Relaxed structures from a DFT study of Ru(PhEt)(chd) adsorbed on Ru(10-15)

They can include metastable forms and reference structures, such as a clean host or a free molecule. Learned potentials proposed many of the starting structures, and made any amorphous part.

A slab (C14H18Ru101), relaxed in rev-vdW-DF2 with the first 50 atoms held:
133
Lattice="14.2115 0 0 -6.4626 11.9131 0 0 0 25" pbc="T T F"
Ru 7.378 0.919 6
Ru 6.086 3.301 6
Ru 4.793 5.684 6
Ru 3.501 8.067 6
Ru 2.208 10.449 6
Ru 0.273 0.148 6.134
Ru -1.02 2.53 6.134
Ru -2.312 4.913 6.134
Ru -3.605 7.296 6.134
Ru -4.897 9.678 6.134
Ru 4.793 1.058 6.803
Ru 3.501 3.441 6.803
Ru 2.208 5.824 6.803
Ru 0.916 8.206 6.803
Ru -0.377 10.589 6.803
Ru 11.899 0.287 6.937
Ru 10.607 2.67 6.937
Ru 9.314 5.053 6.937
Ru 8.022 7.435 6.937
Ru 6.729 9.818 6.937
Ru 2.208 1.198 7.607
Ru 0.916 3.581 7.607
Ru -0.377 5.963 7.607
Ru -1.669 8.346 7.607
Ru -2.962 10.729 7.607
Ru 9.314 0.427 7.741
Ru 8.022 2.81 7.741
Ru 6.729 5.192 7.741
Ru 5.437 7.575 7.741
Ru 4.144 9.957 7.741
Ru -0.377 1.338 8.411
Ru -1.669 3.72 8.411
Ru -2.962 6.103 8.411
Ru -4.254 8.485 8.411
Ru -5.547 10.868 8.411
Ru 6.729 0.567 8.544
Ru 5.437 2.949 8.544
Ru 4.144 5.332 8.544
Ru 2.852 7.714 8.544
Ru 1.559 10.097 8.544
Ru 11.25 1.477 9.214
Ru 9.957 3.86 9.214
Ru 8.665 6.242 9.214
Ru 7.372 8.625 9.214
Ru 6.08 11.008 9.214
Ru 4.144 0.706 9.348
Ru 2.852 3.089 9.348
Ru 1.559 5.471 9.348
Ru 0.267 7.854 9.348
Ru -1.026 10.237 9.348
Ru 8.675 1.616 10.031
Ru 7.368 3.991 10.01
Ru 6.086 6.387 10.025
Ru 4.794 8.771 10.008
Ru 3.504 11.147 10.013
Ru 1.567 0.847 10.117
Ru 0.278 3.232 10.12
Ru -1.019 5.615 10.127
Ru -2.317 7.988 10.118
Ru -3.598 10.384 10.121
Ru 6.083 1.765 10.782
Ru 4.795 4.137 10.779
Ru 3.486 6.518 10.797
Ru 2.206 8.901 10.79
Ru 0.913 11.283 10.794
Ru 13.165 0.98 10.945
Ru 10.592 5.741 10.93
Ru 8.004 10.507 10.946
Ru 11.877 3.369 10.952
Ru 9.294 8.134 10.95
Ru 3.456 1.884 11.617
Ru 2.171 4.266 11.64
Ru -0.411 9.03 11.644
Ru -1.711 11.427 11.642
Ru 9.318 3.444 11.74
Ru 7.969 5.921 11.732
Ru 0.883 6.643 11.654
Ru 6.7 8.265 11.729
Ru 5.419 10.641 11.744
Ru 10.582 1.104 11.751
Ru 0.867 2.015 12.338
Ru -0.391 4.399 12.339
Ru -1.687 6.781 12.322
Ru -2.967 9.209 12.31
Ru -4.3 11.551 12.337
Ru 7.999 1.201 12.479
Ru 5.36 6.021 12.481
Ru 4.098 8.379 12.472
Ru 2.798 10.764 12.474
Ru 6.681 3.633 12.622
Ru 12.589 2.218 13.091
Ru 11.235 4.573 13.114
Ru 8.748 9.369 13.131
Ru 7.411 11.736 13.091
Ru 2.874 6.223 13.232
Ru 9.957 6.974 13.164
Ru 1.606 8.562 13.226
Ru 0.307 10.89 13.227
Ru 5.433 1.324 13.315
Ru 4.109 3.822 13.302
Ru 8.696 4.737 13.853
C 6.655 3.46 14.792
H 7.218 7.194 14.936
C 6.81 2.002 14.991
C 9.194 8.096 15.036
H 7.84 1.625 15.076
C 5.343 4.035 15.165
C -3.717 7.465 15.172
H -2.802 8.059 15.232
H -4.953 9.217 15.166
H -2.097 10.616 15.189
C 4.434 1.721 15.333
H 7.509 4.027 15.281
C 10.543 6.038 15.335
C 5.75 1.158 15.447
C 4.246 3.163 15.39
H -2.677 5.568 15.425
H 3.567 1.092 15.542
H 5.312 5.064 15.527
H 0.412 11.232 15.459
C 7.974 7.455 15.698
H 3.328 3.547 15.846
C 9.369 5.319 15.794
C -0.419 11.716 16.046
C -1.603 10.759 16.165
H 9.607 4.38 16.322
H 7.494 8.197 16.36
C 8.357 6.21 16.514
H -1.26 9.778 16.522
H 7.451 5.649 16.789
H -2.351 11.134 16.88
H 0.036 11.869 17.044
H 8.822 6.539 17.465

A slab (C14H18Ru101), relaxed in rev-vdW-DF2 with the first 50 atoms held:
133
Lattice="14.2115 0 0 -6.4626 11.9131 0 0 0 25" pbc="T T F"
Ru 7.378 0.919 6
Ru 6.086 3.301 6
Ru 4.793 5.684 6
Ru 3.501 8.067 6
Ru 2.208 10.449 6
Ru 0.273 0.148 6.134
Ru -1.02 2.53 6.134
Ru -2.312 4.913 6.134
Ru -3.605 7.296 6.134
Ru -4.897 9.678 6.134
Ru 4.793 1.058 6.803
Ru 3.501 3.441 6.803
Ru 2.208 5.824 6.803
Ru 0.916 8.206 6.803
Ru -0.377 10.589 6.803
Ru 11.899 0.287 6.937
Ru 10.607 2.67 6.937
Ru 9.314 5.053 6.937
Ru 8.022 7.435 6.937
Ru 6.729 9.818 6.937
Ru 2.208 1.198 7.607
Ru 0.916 3.581 7.607
Ru -0.377 5.963 7.607
Ru -1.669 8.346 7.607
Ru -2.962 10.729 7.607
Ru 9.314 0.427 7.741
Ru 8.022 2.81 7.741
Ru 6.729 5.192 7.741
Ru 5.437 7.575 7.741
Ru 4.144 9.957 7.741
Ru -0.377 1.338 8.411
Ru -1.669 3.72 8.411
Ru -2.962 6.103 8.411
Ru -4.254 8.485 8.411
Ru -5.547 10.868 8.411
Ru 6.729 0.567 8.544
Ru 5.437 2.949 8.544
Ru 4.144 5.332 8.544
Ru 2.852 7.714 8.544
Ru 1.559 10.097 8.544
Ru 11.25 1.477 9.214
Ru 9.957 3.86 9.214
Ru 8.665 6.242 9.214
Ru 7.372 8.625 9.214
Ru 6.08 11.008 9.214
Ru 4.144 0.706 9.348
Ru 2.852 3.089 9.348
Ru 1.559 5.471 9.348
Ru 0.267 7.854 9.348
Ru -1.026 10.237 9.348
Ru 8.675 1.618 10.009
Ru 7.384 4.001 10.024
Ru 6.073 6.382 10.009
Ru 4.795 8.768 10.013
Ru 3.504 11.155 10.009
Ru 1.566 0.85 10.112
Ru 0.274 3.23 10.107
Ru -1.013 5.612 10.115
Ru -2.316 7.999 10.124
Ru -3.6 10.373 10.129
Ru 6.079 1.754 10.797
Ru 4.799 4.151 10.779
Ru 3.504 6.519 10.791
Ru 2.194 8.91 10.796
Ru 0.909 11.287 10.793
Ru 13.171 0.977 10.944
Ru 11.877 3.355 10.938
Ru 10.589 5.743 10.938
Ru 9.305 8.131 10.911
Ru 8.006 10.498 10.947
Ru 3.477 1.893 11.632
Ru 2.171 4.269 11.621
Ru 0.887 6.654 11.639
Ru -0.412 9.024 11.645
Ru -1.702 11.422 11.649
Ru 9.29 3.49 11.74
Ru 8.02 5.83 11.746
Ru 5.411 10.647 11.733
Ru 10.581 1.115 11.755
Ru 6.67 8.313 11.771
Ru 0.874 2.029 12.321
Ru -0.428 4.394 12.331
Ru -1.652 6.748 12.314
Ru -2.991 9.185 12.335
Ru -4.289 11.61 12.307
Ru 7.968 1.239 12.473
Ru 6.683 3.595 12.484
Ru 4.067 8.42 12.465
Ru 2.798 10.769 12.473
Ru 5.363 6.023 12.628
Ru 12.579 2.206 13.091
Ru 11.311 4.569 13.083
Ru 10.017 6.925 13.148
Ru 7.424 11.765 13.092
Ru 5.484 1.385 13.232
Ru 2.836 6.193 13.229
Ru 1.584 8.59 13.23
Ru 8.671 9.373 13.173
Ru 0.307 10.956 13.229
Ru 4.138 3.729 13.288
Ru 7.464 7.028 13.873
H 7.074 4.153 14.563
C 4.833 6.181 14.839
C -3.816 9.451 14.807
H -3.082 10.262 14.776
H -2.202 7.98 14.93
C -3.288 8.091 14.884
H 2.534 0.444 14.952
C 3.86 5.092 15.058
H 4.442 7.176 15.093
H 7.846 11.59 15.193
C 6.238 6.03 15.315
C -5.145 9.763 15.267
C 4.335 3.774 15.419
H 2.828 5.374 15.37
C 10.096 7.032 15.363
C 6.732 4.602 15.533
C 8.206 8.639 15.555
C 8.718 7.306 15.704
H 3.565 3.092 15.806
H 10.565 6.133 15.771
C -5.531 11.131 15.805
C 2.062 0.231 15.928
H 7.232 8.874 15.994
H 6.046 2.625 16.075
C 5.673 3.664 16.119
H 7.64 4.597 16.158
H 6.354 6.626 16.241
H 1.669 1.188 16.304
H 8.261 6.653 16.446
H -3.623 11.789 16.623
H 8.203 10.987 16.791
H 5.526 3.904 17.193

A slab (C14H18Ru101), relaxed in rev-vdW-DF2 with the first 50 atoms held:
133
Lattice="14.2115 0 0 -6.4626 11.9131 0 0 0 25" pbc="T T F"
Ru 7.378 0.919 6
Ru 6.086 3.301 6
Ru 4.793 5.684 6
Ru 3.501 8.067 6
Ru 2.208 10.449 6
Ru 0.273 0.148 6.134
Ru -1.02 2.53 6.134
Ru -2.312 4.913 6.134
Ru -3.605 7.296 6.134
Ru -4.897 9.678 6.134
Ru 4.793 1.058 6.803
Ru 3.501 3.441 6.803
Ru 2.208 5.824 6.803
Ru 0.916 8.206 6.803
Ru -0.377 10.589 6.803
Ru 11.899 0.287 6.937
Ru 10.607 2.67 6.937
Ru 9.314 5.053 6.937
Ru 8.022 7.435 6.937
Ru 6.729 9.818 6.937
Ru 2.208 1.198 7.607
Ru 0.916 3.581 7.607
Ru -0.377 5.963 7.607
Ru -1.669 8.346 7.607
Ru -2.962 10.729 7.607
Ru 9.314 0.427 7.741
Ru 8.022 2.81 7.741
Ru 6.729 5.192 7.741
Ru 5.437 7.575 7.741
Ru 4.144 9.957 7.741
Ru -0.377 1.338 8.411
Ru -1.669 3.72 8.411
Ru -2.962 6.103 8.411
Ru -4.254 8.485 8.411
Ru -5.547 10.868 8.411
Ru 6.729 0.567 8.544
Ru 5.437 2.949 8.544
Ru 4.144 5.332 8.544
Ru 2.852 7.714 8.544
Ru 1.559 10.097 8.544
Ru 11.25 1.477 9.214
Ru 9.957 3.86 9.214
Ru 8.665 6.242 9.214
Ru 7.372 8.625 9.214
Ru 6.08 11.008 9.214
Ru 4.144 0.706 9.348
Ru 2.852 3.089 9.348
Ru 1.559 5.471 9.348
Ru 0.267 7.854 9.348
Ru -1.026 10.237 9.348
Ru 8.68 1.62 10.033
Ru 7.377 4.007 10.015
Ru 6.085 6.391 10.011
Ru 4.803 8.773 10.014
Ru 3.497 11.147 10.033
Ru 1.568 0.851 10.114
Ru 0.279 3.23 10.12
Ru -1.016 5.6 10.113
Ru -2.314 7.992 10.126
Ru -3.602 10.381 10.127
Ru 6.088 1.754 10.766
Ru 4.784 4.135 10.789
Ru 3.498 6.529 10.794
Ru 2.191 8.899 10.799
Ru 0.891 11.286 10.794
Ru 13.177 0.977 10.938
Ru 10.594 5.741 10.927
Ru 9.296 8.13 10.93
Ru 7.996 10.513 10.941
Ru 11.873 3.369 10.954
Ru 3.481 1.88 11.649
Ru 0.889 6.649 11.64
Ru -0.369 9.052 11.578
Ru -1.703 11.424 11.632
Ru 10.58 1.116 11.737
Ru 9.281 3.494 11.733
Ru 2.191 4.264 11.65
Ru 7.994 5.868 11.733
Ru 6.707 8.261 11.747
Ru 5.397 10.645 11.755
Ru 0.884 2.014 12.331
Ru -0.381 4.392 12.32
Ru -4.291 11.551 12.33
Ru -1.665 6.752 12.371
Ru -3.027 9.213 12.382
Ru 7.982 1.265 12.476
Ru 6.665 3.645 12.466
Ru 5.378 6.007 12.476
Ru 4.108 8.394 12.476
Ru 2.782 10.749 12.492
Ru 12.602 2.188 13.095
Ru 9.951 6.968 13.131
Ru 8.703 9.38 13.081
Ru 7.421 11.731 13.088
Ru 4.179 3.823 13.226
Ru 11.354 4.667 13.155
Ru 2.889 6.208 13.225
Ru 5.466 1.44 13.295
Ru 1.571 8.529 13.251
Ru 0.188 10.856 13.355
Ru -1.067 8.475 13.997
H -2.547 11.295 14.891
H 7.892 1.608 15.029
H 12.07 2.581 15.006
C 6.968 1.018 15.116
H -0.094 4.38 15.145
C -2.013 5.346 15.235
C 9.833 6.169 15.189
C 10.79 5.08 15.251
C -3.924 7.527 15.269
C 0.651 11.506 15.348
C 5.738 1.693 15.417
H 8.779 5.941 15.372
C -1.566 6.751 15.427
C -0.53 10.697 15.464
H 10.42 4.106 15.588
C -2.52 7.802 15.556
H 9.564 8.294 15.571
H 1.634 11.118 15.629
H 5.821 2.755 15.67
C -1.01 4.328 15.764
C -1.878 11.352 15.767
C -1.483 2.884 15.873
H -0.347 9.715 15.941
H -0.642 2.184 15.956
H -0.624 6.833 15.984
C 4.719 0.903 16.219
H 3.734 1.393 16.179
H -2.33 8.625 16.255
H -2.383 10.78 16.566
H 12.062 2.725 16.736
H -0.703 4.662 16.776
H 5.045 0.925 17.279
